Relaxed point defects in B12SiC2 (Cm)

Each is one defect in a periodic cell, named by the atoms that it adds and removes. Nearby atoms may have rearranged, and its site needn't be the most stable one. Unless it was free, the lattice is the bulk crystal's, which may come from another functional.

One interstitial C atom (B96C17Si8, charge +4), loosely relaxed in r2SCAN:
121
Lattice="-8.8927 -5.6982 -0.0002 8.8927 -5.6982 0.0002 -5.7198 0 9.4186" pbc="T T T"
B -0.011 -11.371 0.011
B 0.013 -5.793 0.021
B 4.403 -2.85 0.017
C -2.598 -2.868 0.081
B 0.895 -9.885 0.6
B 0.921 -7.244 0.608
B 5.402 -7.066 0.556
B -3.579 -7.037 0.605
B 5.341 -4.376 0.594
B -3.549 -4.333 0.575
B 0.891 -1.471 0.618
B 1.007 -4.236 0.657
B 3.931 -7.631 1.44
B -0.562 -0.91 1.448
B -0.564 -10.461 1.468
B -5.018 -7.636 1.479
B -2.019 -7.58 1.549
B -0.562 -6.652 1.478
B -0.516 -4.82 1.484
B -6.439 -4.727 1.546
B -4.988 -3.756 1.456
B -2.042 -3.764 1.501
B 3.898 -3.773 1.471
B -1.995 -1.888 1.496
B -2.001 -9.516 1.554
B -6.442 -6.677 1.563
B 2.47 -6.684 1.551
B 2.481 -4.751 1.572
B -3.504 -10.03 2.368
B -7.955 -7.171 2.38
B 0.936 -7.191 2.382
B -3.518 -7.068 2.372
B -3.512 -4.338 2.37
B -7.957 -4.214 2.371
B 0.968 -4.214 2.413
B -3.489 -1.371 2.356
B -4.376 -8.55 2.848
B -8.831 -5.698 2.844
B -4.351 -2.846 2.836
B -2.621 -8.544 2.945
B -7.066 -5.689 2.945
B 0.076 -5.705 2.871
B -2.599 -2.832 2.948
B 1.844 -5.698 2.964
C -3.64 -5.69 3.247
C 5.28 -5.711 3.242
C 0.799 -8.545 3.266
C 0.822 -2.845 3.256
B -0.557 -8.547 3.804
B -4.978 -5.687 3.821
B 3.956 -5.68 3.845
B -0.488 -2.831 3.875
C -1.877 -8.535 4.408
C -6.318 -5.669 4.41
C 2.601 -5.676 4.413
C -1.852 -2.832 4.398
Si -5.311 -2.828 4.55
Si -5.289 -8.525 4.553
Si -9.741 -5.692 4.557
Si -0.871 -5.681 4.563
B -2.872 -11.389 4.719
B -7.316 -8.529 4.729
B 1.545 -8.526 4.724
B -2.891 -5.686 4.72
B -1.983 -9.872 5.301
B -1.98 -7.198 5.304
B -6.415 -7.011 5.308
B 2.465 -7.007 5.32
B -6.449 -4.33 5.282
B 2.481 -4.329 5.315
B -1.98 -4.168 5.313
B -1.983 -1.501 5.314
B -3.429 -10.447 6.176
B -7.865 -7.603 6.187
B 0.983 -7.575 6.168
B -3.424 -6.608 6.178
B -3.434 -4.765 6.184
B -7.916 -3.734 6.182
B 1.024 -3.747 6.189
B -3.429 -0.9 6.184
B -4.86 -9.492 6.269
B -4.859 -7.552 6.267
B -9.31 -6.664 6.294
B -0.441 -6.642 6.263
B -9.334 -4.707 6.266
B -0.427 -4.698 6.273
B -4.878 -3.806 6.268
B -4.887 -1.837 6.26
B -6.412 -4.309 7.028
B -6.363 -9.999 7.082
B -10.848 -7.175 7.088
B -1.924 -7.17 7.075
B -6.358 -7.056 7.07
B 2.479 -7.005 7.098
B -10.827 -4.199 7.071
B -1.943 -4.199 7.088
B -11.704 -5.681 7.547
B -2.784 -5.691 7.542
B -7.232 -8.522 7.566
B -7.356 -2.775 7.561
B -5.504 -2.786 7.619
B -5.47 -8.527 7.661
B -9.954 -5.683 7.66
B -1.032 -5.687 7.654
C -2.007 -8.539 7.981
C 2.405 -5.657 7.977
C -6.591 -5.626 8.015
C -2.118 -2.838 7.993
B -8.073 -5.794 8.309
B -3.371 -8.559 8.509
B 1.072 -5.669 8.538
B -3.48 -2.872 8.506
C -4.703 -8.55 9.107
C -9.235 -5.671 9.149
C -0.263 -5.732 9.103
Si -6.55 -3.869 9.138
C -4.824 -2.847 9.168
Si -8.171 -8.548 9.255
Si -12.591 -5.692 9.258
Si -3.647 -5.742 9.252
B -10.113 -2.855 9.388

One interstitial C atom (B96C17Si8, charge -2), loosely relaxed in r2SCAN:
121
Lattice="-8.8927 -5.6982 -0.0002 8.8927 -5.6982 0.0002 -5.7198 0 9.4186" pbc="T T T"
B -0.012 -5.715 0.011
B -4.391 -2.844 0.009
B 0.971 -9.86 0.559
B 0.919 -7.207 0.59
B -3.521 -7.045 0.582
B 5.293 -6.933 0.589
B 5.31 -4.375 0.557
B -3.552 -4.348 0.628
B 0.877 -4.197 0.604
B 0.963 -1.477 0.553
C -1.88 -1.328 0.648
B -0.457 -0.818 1.339
B -0.482 -10.426 1.414
B -1.982 -9.538 1.515
B -4.975 -7.625 1.454
B -1.988 -7.604 1.531
B 3.935 -7.615 1.471
B -6.393 -6.655 1.534
B -0.534 -6.653 1.466
B 2.472 -6.662 1.543
B -0.577 -4.828 1.495
B -6.409 -4.711 1.523
B 2.436 -4.72 1.549
B -5.004 -3.775 1.455
B 3.889 -3.765 1.458
B -2.044 -3.927 1.639
B -1.793 -2.103 2.066
B -3.503 -10.056 2.342
B -7.881 -7.177 2.332
B -7.918 -4.204 2.344
B 0.967 -7.186 2.364
B -3.495 -7.096 2.357
B -3.575 -4.39 2.394
B 0.914 -4.198 2.375
B -3.551 -1.444 2.485
B -4.36 -8.571 2.83
B -8.783 -5.68 2.79
B 0.088 -5.722 2.848
B -2.6 -8.577 2.921
B -7.028 -5.686 2.911
B 1.84 -5.699 2.94
B -4.497 -2.912 2.864
B -2.809 -2.943 3.107
C 0.75 -2.815 3.233
C 0.832 -8.551 3.252
C -3.663 -5.763 3.266
C 5.247 -5.705 3.273
B -0.807 -2.615 3.355
B -0.502 -8.554 3.822
B -5.001 -5.73 3.818
B 3.917 -5.731 3.845
C -1.846 -8.564 4.385
C -6.329 -5.703 4.4
C 2.574 -5.725 4.413
C -1.932 -2.899 4.43
Si -5.327 -8.577 4.526
Si -9.74 -5.752 4.507
Si -0.853 -5.685 4.543
Si -5.339 -2.872 4.555
B -2.881 -5.726 4.711
B -7.34 -2.859 4.743
B 1.512 -2.864 4.669
B -2.875 -0.007 4.721
B -1.95 -9.912 5.284
B -1.964 -7.215 5.293
B -6.43 -7.065 5.281
B 2.457 -7.055 5.335
B -6.431 -4.374 5.307
B 2.464 -4.374 5.303
B -1.966 -4.197 5.307
B -1.983 -1.554 5.285
B -3.413 -10.473 6.17
B -7.872 -7.652 6.151
B -4.873 -7.605 6.232
B 1.005 -7.639 6.207
B -9.299 -6.693 6.238
B -3.431 -6.645 6.16
B -9.302 -4.76 6.223
B -3.435 -4.801 6.152
B -7.871 -3.796 6.169
B -4.871 -3.846 6.247
B 1.009 -3.784 6.161
B -3.419 -0.921 6.175
B -4.876 -9.538 6.254
B -0.429 -6.669 6.261
B -0.434 -4.739 6.253
B -4.88 -1.884 6.261
B -10.808 -7.187 7.057
B -1.929 -7.183 7.065
B -6.371 -7.096 7.055
B -6.366 -4.359 7.062
B 2.483 -4.373 7.093
B -10.787 -4.225 7.055
B -1.953 -4.236 7.057
B -6.39 -1.369 7.117
B -7.235 -8.566 7.531
B -11.645 -5.695 7.528
B -2.819 -5.713 7.526
B -7.245 -2.919 7.55
B -5.476 -8.562 7.634
B -9.897 -5.704 7.624
B -1.07 -5.679 7.633
B -5.483 -2.864 7.64
C -1.997 -8.563 7.955
C -6.483 -5.73 7.951
C 2.377 -5.699 8.025
C -2.06 -2.855 7.953
B -3.324 -8.544 8.53
B -7.815 -5.691 8.52
B -3.397 -2.858 8.515
B 1.114 -5.976 8.918
C -0.394 -5.667 9.041
C -4.678 -8.519 9.075
C -9.148 -5.677 9.105
C -4.726 -2.857 9.107
Si -8.155 -8.581 9.226
Si -12.512 -5.676 9.234
B -5.587 -11.319 9.334
Si -3.707 -5.693 9.252
Si -8.039 -2.879 9.303
B -1.286 -2.852 9.414

One interstitial C atom (B96C17Si8, charge -4), loosely relaxed in r2SCAN:
121
Lattice="-8.8927 -5.6982 -0.0002 8.8927 -5.6982 0.0002 -5.7198 0 9.4186" pbc="T T T"
B -4.422 -2.857 0.011
B 4.45 -2.855 0
B 1.003 -9.85 0.565
B 0.951 -7.218 0.578
B -3.514 -7.026 0.573
B 5.197 -6.984 0.611
B -3.598 -4.369 0.639
B 5.366 -4.379 0.567
B 0.916 -4.213 0.587
B 0.95 -1.464 0.569
B -2.01 -1.433 1.099
B -0.49 -0.719 1.329
B -0.461 -10.369 1.414
B -0.502 -6.689 1.433
B -0.54 -4.92 1.399
B -1.967 -9.504 1.515
B -4.967 -7.627 1.456
B -1.981 -7.595 1.518
B 3.862 -7.625 1.475
B -6.402 -6.659 1.542
B -6.403 -4.708 1.545
B 2.464 -4.734 1.55
B -1.974 -4.056 1.47
B -5.011 -3.759 1.487
B 3.92 -3.775 1.459
B 2.452 -6.682 1.556
C -1.575 -2.64 2.047
B -7.899 -7.17 2.341
B 5.374 -7.029 2.329
B -3.488 -10.042 2.359
B 0.963 -7.187 2.359
B -3.487 -7.082 2.356
B -3.518 -4.374 2.373
B -7.907 -4.193 2.351
B 0.952 -4.214 2.357
B -4.341 -8.562 2.833
B -8.792 -5.668 2.793
B 0.089 -5.725 2.82
B -4.385 -2.855 2.841
B -2.583 -8.558 2.916
B -7.033 -5.689 2.927
B 1.844 -5.696 2.948
B -2.757 -2.868 3.096
C 0.815 -2.829 3.243
C 0.856 -8.545 3.257
C -3.634 -5.747 3.266
C 5.256 -5.689 3.251
B -0.729 -2.775 3.326
B -0.474 -8.551 3.833
B 3.899 -5.994 3.772
B -4.974 -5.646 3.8
C -1.823 -8.555 4.385
C -6.3 -5.687 4.4
C 2.58 -5.705 4.409
C -1.875 -2.9 4.43
Si -5.289 -8.582 4.534
Si -9.728 -5.744 4.511
Si -0.831 -5.681 4.537
Si -5.261 -2.766 4.506
B -2.857 -5.716 4.716
B 1.563 -2.853 4.677
B -7.281 -2.835 4.729
B -2.863 -0.013 4.696
B -1.934 -9.912 5.278
B -1.935 -7.206 5.293
B -6.387 -7.051 5.29
B 2.468 -7.022 5.33
B 2.491 -4.371 5.298
B -6.372 -4.339 5.296
B -1.938 -4.189 5.318
B -1.935 -1.554 5.286
B -7.822 -3.788 6.149
B -3.39 -10.478 6.163
B -7.84 -7.636 6.156
B -4.851 -7.596 6.242
B 1.047 -7.624 6.191
B -9.269 -6.683 6.24
B -3.397 -6.637 6.172
B -9.262 -4.76 6.22
B -3.4 -4.793 6.166
B -4.841 -3.82 6.22
B 1.041 -3.768 6.161
B -3.39 -0.915 6.166
B -4.86 -9.546 6.258
B -0.385 -6.662 6.252
B -0.391 -4.738 6.253
B -4.852 -1.868 6.264
B -10.758 -4.232 7.042
B -10.781 -7.179 7.059
B -1.884 -7.181 7.059
B -6.366 -7.067 7.073
B 2.487 -4.374 7.104
B -6.321 -4.342 7.055
B -1.906 -4.24 7.071
B -6.35 -1.362 7.095
B -7.213 -8.552 7.537
B -11.614 -5.693 7.53
B -2.755 -5.716 7.541
B -7.238 -2.881 7.533
B -5.454 -8.56 7.636
B -9.855 -5.702 7.638
B -0.986 -5.693 7.649
B -5.46 -2.859 7.631
C -1.981 -8.565 7.922
C -6.455 -5.7 7.953
C 2.408 -5.73 8.028
C -2.044 -2.853 7.955
B -3.285 -8.543 8.524
B -3.394 -2.851 8.501
B -7.714 -5.354 8.677
B 1.2 -6.137 8.955
C -4.638 -8.526 9.068
C -9.129 -5.675 9.106
C -0.296 -5.71 9.086
C -4.714 -2.847 9.115
Si -8.145 -8.555 9.219
Si -12.496 -5.677 9.245
Si -8.114 -2.893 9.227
B -5.581 -11.308 9.346
Si -3.659 -5.704 9.255
B -5.666 -5.749 9.383

One interstitial C atom (B96C17Si8, charge +1, atomic moments summing to 0.7 μB), loosely relaxed in r2SCAN:
121
Lattice="-8.8927 -5.6982 -0.0002 8.8927 -5.6982 0.0002 -5.7198 0 9.4186" pbc="T T T"
B 4.443 -8.546 0.002
B -8.85 -5.718 0.003
B 0.96 -1.628 0.525
B 0.894 -9.876 0.617
B 0.904 -7.232 0.585
B -3.554 -7.101 0.562
B 5.372 -7.056 0.585
B -3.559 -4.376 0.594
B 5.394 -4.432 0.559
B 0.897 -4.23 0.561
B -5.01 -7.852 1.338
C -6.469 -7.172 1.253
B -0.555 -10.497 1.447
B -0.556 -6.634 1.447
B -0.553 -4.79 1.44
B 3.934 -3.902 1.414
B -0.499 -0.951 1.432
B -2.002 -9.574 1.522
B -1.998 -7.619 1.528
B 3.925 -7.596 1.468
B 2.452 -6.687 1.547
B 2.452 -4.777 1.518
B -1.992 -3.847 1.537
B -4.983 -3.697 1.485
B -1.963 -1.912 1.53
B -6.533 -4.448 1.672
B -6.054 -6.012 2.032
B -3.503 -7.112 2.33
B 0.951 -4.22 2.337
B 0.835 -9.794 2.42
B -7.862 -7.187 2.36
B 0.931 -7.165 2.362
B -3.498 -4.356 2.364
B 5.4 -4.388 2.351
B -3.463 -1.377 2.363
B -4.383 -8.61 2.792
B -8.829 -5.71 2.827
B 0.075 -5.687 2.818
B -2.628 -8.587 2.916
B 1.837 -5.702 2.927
B -2.579 -2.869 2.934
B -4.331 -2.842 2.851
B -7.201 -5.417 3.148
C -3.64 -5.742 3.235
C 0.851 -2.835 3.233
C 0.738 -8.462 3.311
C 5.282 -5.73 3.263
B -5.111 -5.775 3.566
B 3.937 -5.722 3.814
B -0.488 -2.848 3.818
B -0.595 -8.49 3.867
C -1.93 -8.588 4.405
C 2.596 -5.705 4.384
C -1.829 -2.869 4.395
Si -5.281 -8.557 4.525
C -6.332 -5.654 4.459
Si -0.856 -5.719 4.517
Si -5.28 -2.854 4.545
Si -9.747 -5.734 4.553
B 1.575 -8.524 4.725
B -2.893 -5.723 4.686
B 1.592 -2.864 4.712
B -2.871 -0.03 4.736
B -1.978 -9.919 5.308
B -1.981 -7.224 5.279
B -6.412 -7.036 5.292
B 2.489 -7.04 5.301
B 2.497 -4.37 5.288
B -6.39 -4.337 5.329
B -1.962 -4.217 5.28
B -1.961 -1.534 5.312
B -3.414 -10.501 6.195
B -4.842 -9.532 6.242
B -7.857 -7.648 6.164
B -4.852 -7.582 6.239
B 1.036 -7.622 6.177
B -0.407 -6.688 6.233
B -3.417 -6.626 6.156
B -3.419 -4.796 6.15
B -0.405 -4.763 6.233
B -9.295 -4.74 6.245
B -7.859 -3.766 6.167
B -4.859 -3.837 6.249
B 1.041 -3.798 6.159
B -3.414 -0.942 6.202
B -9.292 -6.695 6.261
B -4.859 -1.893 6.257
B -1.912 -7.196 7.05
B -1.913 -4.253 7.041
B -6.341 -10.044 7.058
B -10.801 -7.208 7.08
B -6.363 -7.081 7.061
B -6.379 -4.339 7.074
B -10.799 -4.236 7.076
B -6.356 -1.38 7.074
B -7.214 -8.572 7.527
B -2.775 -5.72 7.527
B -7.239 -2.857 7.542
B -5.462 -8.562 7.625
B -11.649 -5.715 7.584
B -9.897 -5.718 7.643
B -1.015 -5.729 7.622
B -5.492 -2.88 7.622
C -2.037 -2.899 7.936
C -2.034 -8.557 7.954
C -6.502 -5.716 7.953
C 2.46 -5.706 7.968
B -3.407 -2.929 8.427
B -3.378 -8.555 8.496
B -7.837 -5.727 8.529
B 1.107 -5.736 8.497
C -4.734 -2.919 9.037
C -4.711 -8.58 9.09
C -0.232 -5.752 9.064
C -9.173 -5.73 9.119
Si -8.123 -8.592 9.228
Si -3.701 -5.738 9.231
Si -8.149 -2.881 9.244
Si -12.503 -5.69 9.361
B -5.731 -5.728 9.407
B -1.241 -2.966 9.354

One interstitial C atom (B96C17Si8, charge +3, atomic moments summing to 0.7 μB), loosely relaxed in r2SCAN:
121
Lattice="-8.8927 -5.6982 -0.0002 8.8927 -5.6982 0.0002 -5.7198 0 9.4186" pbc="T T T"
B 4.416 -8.547 0.036
Si -0.902 -2.852 0.101
C -2.821 -2.851 0.291
B 0.88 -9.882 0.588
B 0.883 -7.213 0.586
B 5.303 -7.067 0.623
B -3.55 -7.02 0.586
B 5.342 -4.376 0.585
B -3.589 -4.327 0.624
B 0.942 -4.227 0.591
B 0.945 -1.47 0.59
B -0.59 -10.476 1.437
B -5.008 -7.62 1.45
B -0.586 -6.615 1.436
B -0.557 -4.738 1.388
B 3.885 -3.77 1.45
B -0.553 -0.957 1.388
B -2.018 -9.525 1.537
B -2.018 -7.576 1.535
B 3.848 -7.619 1.495
B -5.045 -3.771 1.498
B -6.441 -6.663 1.554
B 2.419 -6.664 1.556
B -6.478 -4.733 1.556
B 2.448 -4.736 1.552
B -2.13 -3.78 1.59
B -2.132 -1.927 1.586
B -3.517 -10.026 2.359
B -7.948 -7.187 2.372
B 0.898 -7.173 2.363
B -3.515 -7.069 2.36
B -3.574 -4.349 2.43
B -7.997 -4.226 2.363
B 0.943 -4.21 2.373
B -3.573 -1.348 2.43
B -4.383 -8.547 2.824
B -8.86 -5.729 2.823
B 0.035 -5.667 2.824
B -2.625 -8.548 2.934
B -7.09 -5.702 2.941
B 1.805 -5.692 2.941
B -4.41 -2.847 2.871
B -2.662 -2.849 3.027
C 0.809 -2.849 3.239
C 0.781 -8.548 3.262
C -3.651 -5.718 3.276
C 5.244 -5.678 3.277
B -0.561 -8.548 3.818
B -4.988 -5.724 3.846
B 3.907 -5.672 3.848
B -0.491 -2.847 3.888
C -1.887 -8.547 4.4
C -6.339 -5.697 4.395
C 2.556 -5.699 4.394
C -1.853 -2.849 4.424
Si -5.287 -8.548 4.535
Si -9.741 -5.697 4.552
Si -0.846 -5.704 4.552
Si -5.319 -2.85 4.552
B -2.866 -11.382 4.726
B 1.553 -8.548 4.735
B -2.865 -5.714 4.724
B 1.578 -2.849 4.713
B -1.965 -9.879 5.305
B -1.963 -7.216 5.304
B -6.417 -7.043 5.294
B 2.465 -7.031 5.298
B -6.426 -4.364 5.297
B 2.478 -4.352 5.293
B -1.955 -4.199 5.317
B -1.956 -1.5 5.318
B -3.411 -10.462 6.18
B -7.864 -7.624 6.169
B -4.855 -7.579 6.249
B 1.032 -7.626 6.212
B -3.408 -6.63 6.179
B -3.399 -4.794 6.168
B -4.828 -3.854 6.22
B -7.858 -3.767 6.212
B 1.031 -3.77 6.17
B -4.831 -1.847 6.217
B -3.398 -0.901 6.172
B -4.852 -9.519 6.252
B -9.294 -6.666 6.269
B -0.402 -6.681 6.269
B -9.299 -4.719 6.266
B -0.404 -4.734 6.265
B -6.361 -10.021 7.058
B -10.804 -7.17 7.08
B -1.909 -7.189 7.08
B -6.362 -7.074 7.058
B -6.336 -4.36 7.051
B -10.803 -4.208 7.08
B -1.911 -4.227 7.079
B -6.338 -1.339 7.051
B -7.231 -8.547 7.539
B -11.664 -5.69 7.547
B -2.771 -5.707 7.545
B -7.128 -2.849 7.549
B -5.38 -2.848 7.548
B -5.474 -8.547 7.636
B -9.909 -5.68 7.654
B -1.017 -5.716 7.654
C -6.491 -5.708 7.946
C 2.403 -5.689 7.947
C -2.023 -8.548 7.997
C -2.048 -2.851 7.953
B -3.403 -8.55 8.49
B -7.846 -5.681 8.49
B 1.046 -5.717 8.487
B -3.386 -2.85 8.48
C -4.727 -8.547 9.102
C -0.262 -5.757 9.125
C -9.155 -5.637 9.125
C -4.718 -2.847 9.106
Si -8.162 -8.549 9.236
Si -12.581 -5.668 9.24
Si -3.689 -5.731 9.239
B -5.731 -11.359 9.386
B -5.73 -5.734 9.385
B -1.298 -2.848 9.417

One interstitial C atom (B96C17Si8, charge -1, atomic moments summing to 0.6 μB), loosely relaxed in r2SCAN:
121
Lattice="-8.8927 -5.6982 -0.0002 8.8927 -5.6982 0.0002 -5.7198 0 9.4186" pbc="T T T"
B -0.01 -5.716 0.006
B 5.174 -6.955 0.52
B 0.955 -9.873 0.578
B 0.912 -7.21 0.589
B -3.525 -7.049 0.583
B -3.549 -4.362 0.618
B 5.305 -4.371 0.558
B 0.884 -4.199 0.599
B 0.953 -1.49 0.583
C -2.011 -1.303 0.709
B -0.494 -10.442 1.443
B -5.014 -3.777 1.445
B -0.44 -0.845 1.429
B -1.986 -9.54 1.523
B -4.977 -7.626 1.456
B -1.989 -7.603 1.532
B 3.892 -7.636 1.472
B -6.388 -6.651 1.545
B 2.456 -6.663 1.546
B -0.539 -6.648 1.464
B -0.565 -4.823 1.477
B -6.416 -4.717 1.533
B 2.437 -4.723 1.543
B 3.885 -3.764 1.458
B -2.043 -3.938 1.599
B -1.692 -2.14 2.014
B -3.507 -10.05 2.339
B -7.846 -7.178 2.367
B 0.957 -7.182 2.366
B -3.495 -7.094 2.357
B -3.569 -4.382 2.387
B -7.922 -4.203 2.36
B 0.924 -4.199 2.373
B -3.501 -1.417 2.396
B -4.364 -8.569 2.835
B -8.762 -5.682 2.83
B 0.083 -5.712 2.843
B -4.457 -2.906 2.844
B -2.603 -8.574 2.923
B -7.01 -5.68 2.93
B 1.839 -5.696 2.94
B -2.76 -2.945 3.066
C 5.267 -5.729 3.238
C 0.785 -2.82 3.244
C 0.83 -8.545 3.257
C -3.653 -5.75 3.258
B -0.755 -2.634 3.375
B -0.506 -8.549 3.823
B -4.981 -5.727 3.835
B 3.93 -5.73 3.82
C -1.85 -8.562 4.385
C -6.31 -5.7 4.414
C 2.592 -5.715 4.403
C -1.91 -2.894 4.41
Si -5.319 -8.575 4.539
Si -9.729 -5.739 4.532
Si -0.848 -5.684 4.539
Si -5.318 -2.862 4.557
B 1.565 -8.549 4.736
B -2.876 -5.717 4.709
B 1.528 -2.867 4.683
B -2.867 -0.015 4.707
B -1.956 -9.908 5.281
B -1.963 -7.211 5.288
B -6.423 -7.063 5.292
B 2.471 -7.045 5.328
B -6.42 -4.366 5.31
B 2.471 -4.373 5.309
B -1.958 -4.191 5.301
B -1.977 -1.55 5.279
B -3.418 -10.48 6.16
B -7.869 -7.65 6.157
B -4.869 -7.605 6.242
B 1.015 -7.627 6.196
B -9.3 -6.696 6.246
B -3.429 -6.639 6.157
B -3.43 -4.792 6.152
B -9.303 -4.749 6.235
B -0.43 -4.733 6.248
B -7.867 -3.784 6.17
B 1.013 -3.786 6.164
B -3.417 -0.926 6.168
B -4.878 -9.546 6.261
B -0.424 -6.667 6.257
B -4.865 -3.837 6.254
B -4.872 -1.881 6.264
B -10.802 -4.228 7.05
B -10.811 -7.19 7.057
B -1.93 -7.18 7.056
B -6.368 -7.095 7.061
B -6.365 -4.35 7.069
B 2.48 -4.378 7.103
B -1.948 -4.229 7.053
B -6.381 -1.364 7.118
B -7.237 -8.567 7.534
B -11.658 -5.701 7.527
B -2.812 -5.708 7.521
B -7.239 -2.891 7.548
B -5.481 -8.569 7.641
B -9.907 -5.706 7.627
B -1.062 -5.674 7.617
B -5.478 -2.859 7.649
C -2.038 -8.562 7.94
C -6.485 -5.725 7.953
C 2.375 -5.71 8.04
C -2.058 -2.855 7.953
B -3.373 -8.552 8.503
B -7.821 -5.712 8.512
B -3.393 -2.857 8.519
B 1.121 -5.973 8.93
C -0.405 -5.664 9.038
C -4.703 -8.534 9.093
C -9.154 -5.686 9.1
C -4.722 -2.852 9.116
Si -8.153 -8.581 9.226
Si -12.532 -5.684 9.239
Si -3.706 -5.696 9.245
Si -8.123 -2.871 9.267
B -5.616 -11.342 9.376
B -1.284 -8.551 9.409
B -1.287 -2.852 9.415

Si in place of one B atom (B95C16Si9, charge +1), loosely relaxed in r2SCAN:
120
Lattice="-8.8927 -5.6982 -0.0002 8.8927 -5.6982 0.0002 -5.7198 0 9.4186" pbc="T T T"
B -4.455 -8.541 0.004
B -4.458 -2.855 0.005
B 0.896 -9.874 0.592
B 0.924 -7.2 0.589
B -3.518 -7.045 0.576
B 5.345 -7.042 0.594
B -3.516 -4.351 0.576
B 5.347 -4.353 0.593
B 0.923 -4.195 0.589
B 0.896 -1.52 0.591
B -0.564 -10.467 1.438
B -0.53 -6.619 1.449
B -0.531 -4.772 1.448
B -0.563 -0.924 1.437
B -1.988 -9.519 1.528
B -4.95 -7.617 1.496
B -1.949 -7.612 1.512
B 3.902 -7.631 1.481
B -4.945 -3.775 1.5
B -1.945 -3.786 1.515
B 3.905 -3.761 1.481
B -1.992 -1.877 1.523
B -6.459 -6.66 1.596
B 2.466 -6.675 1.556
B -6.461 -4.748 1.597
B 2.464 -4.725 1.552
B -3.399 -7.075 2.342
B -3.393 -4.321 2.342
B -3.485 -10.03 2.367
B 0.891 -9.901 2.371
B 0.953 -7.174 2.361
B 0.954 -4.221 2.361
B 0.893 -1.495 2.37
B -3.486 -1.365 2.368
B -8.917 -5.697 2.811
B 0.085 -5.697 2.831
B -2.57 -8.56 2.932
B -4.325 -8.542 2.855
B 1.847 -5.697 2.94
B -4.324 -2.853 2.856
B -2.568 -2.834 2.932
B -7.24 -5.699 3.024
Si -5.208 -5.686 3.137
C -3.456 -5.697 3.195
C 0.818 -8.54 3.255
C 5.275 -5.698 3.255
C 0.818 -2.857 3.255
B -0.506 -8.534 3.846
B 3.935 -5.697 3.817
B -0.506 -2.861 3.845
C -1.846 -8.551 4.406
C -6.432 -5.696 4.424
C 2.6 -5.697 4.398
C -1.845 -2.843 4.406
Si -0.829 -5.699 4.544
Si -5.265 -8.537 4.56
Si -9.755 -5.699 4.555
Si -5.265 -2.858 4.561
B -7.298 -8.551 4.713
B -2.862 -5.698 4.698
B -7.299 -2.842 4.714
B -2.873 0.001 4.73
B -1.962 -9.886 5.311
B -1.951 -7.2 5.297
B -6.415 -7.034 5.296
B 2.5 -7.038 5.297
B -6.415 -4.357 5.295
B 2.501 -4.356 5.296
B -1.952 -4.194 5.297
B -1.961 -1.508 5.311
B -3.41 -10.472 6.185
B -7.853 -7.633 6.172
B 1.045 -7.616 6.168
B -3.406 -6.61 6.16
B -3.409 -4.781 6.159
B -7.853 -3.756 6.173
B 1.047 -3.774 6.168
B -3.408 -0.919 6.185
B -4.845 -9.521 6.266
B -4.849 -7.564 6.257
B -9.289 -6.676 6.257
B -0.393 -6.669 6.257
B -9.292 -4.722 6.254
B -0.395 -4.729 6.253
B -4.847 -3.835 6.26
B -4.848 -1.877 6.264
B -6.354 -10.029 7.07
B -10.799 -7.18 7.076
B -1.905 -7.177 7.066
B -6.359 -7.065 7.07
B -6.359 -4.329 7.071
B -10.8 -4.216 7.076
B -1.906 -4.219 7.065
B -6.354 -1.366 7.07
B -7.219 -8.552 7.538
B -2.767 -5.698 7.537
B -7.22 -2.841 7.538
B -5.462 -8.543 7.646
B -11.652 -5.697 7.555
B -9.896 -5.697 7.645
B -1.01 -5.697 7.641
B -5.463 -2.851 7.646
C -2.038 -8.546 7.962
C -6.473 -5.698 7.96
C 2.414 -5.699 7.965
C -2.037 -2.851 7.962
B -3.385 -8.54 8.502
B -7.805 -5.698 8.528
B 1.056 -5.699 8.51
B -3.384 -2.857 8.503
C -4.706 -8.549 9.115
C -9.142 -5.697 9.108
C -0.274 -5.698 9.116
C -4.706 -2.846 9.113
Si -8.147 -8.56 9.228
Si -8.148 -2.839 9.228
Si -12.572 -5.7 9.264
Si -3.673 -5.7 9.25
B -14.6 -5.698 9.409
B -5.704 -5.698 9.416
